Relaxed crystal structures

Na2TlTaTe4 (I-42m), relaxed in HSEsol:
{"group": "I-42m", "cell": {"a": 7.806, "c": 8.443}, "sites": [["Na", "4c", 0, 0.5, 0], ["Tl", "2a", 0, 0, 0], ["Ta", "2b", 0, 0, 0.5], ["Te", "8i", 0.1898, 0.1898, 0.3178]]}

Tl2PbCdTe4 (I-42m), relaxed in HSEsol:
{"group": "I-42m", "cell": {"a": 8.432, "c": 7.206}, "sites": [["Tl", "4c", 0, 0.5, 0], ["Cd", "2a", 0, 0, 0], ["Pb", "2b", 0, 0, 0.5], ["Te", "8i", 0.1848, 0.1848, 0.2502]]}

LiTl2AgTe4 (I-42m), relaxed in HSEsol:
{"group": "I-42m", "cell": {"a": 7.268, "c": 9.113}, "sites": [["Tl", "4c", 0, 0.5, 0], ["Ag", "2a", 0, 0, 0], ["Li", "2b", 0, 0, 0.5], ["Te", "8i", 0.1416, 0.1416, 0.2535]]}

NaLiTl2Te4 (I-42m), relaxed in HSEsol:
{"group": "I-42m", "cell": {"a": 7.198, "c": 9.605}, "sites": [["Tl", "4c", 0, 0.5, 0], ["Na", "2a", 0, 0, 0], ["Li", "2b", 0, 0, 0.5], ["Te", "8i", 0.1405, 0.1405, 0.2658]]}

Tl2AgAuTe4 (I-42m), relaxed in HSEsol:
{"group": "I-42m", "cell": {"a": 7.424, "c": 8.741}, "sites": [["Tl", "4c", 0, 0.5, 0], ["Ag", "2a", 0, 0, 0], ["Au", "2b", 0, 0, 0.5], ["Te", "8i", 0.1505, 0.1505, 0.2543]]}

Tl2LuYTe4 (I-42m), relaxed in HSEsol:
{"group": "I-42m", "cell": {"a": 8.308, "c": 7.692}, "sites": [["Tl", "4c", 0, 0.5, 0], ["Y", "2a", 0, 0, 0], ["Lu", "2b", 0, 0, 0.5], ["Te", "8i", 0.1889, 0.1889, 0.2562]]}

Tl2MgSnTe4 (I-42m), relaxed in HSEsol:
{"group": "I-42m", "cell": {"a": 8.436, "c": 7.115}, "sites": [["Tl", "4c", 0, 0.5, 0], ["Mg", "2a", 0, 0, 0], ["Sn", "2b", 0, 0, 0.5], ["Te", "8i", 0.1796, 0.1796, 0.2573]]}
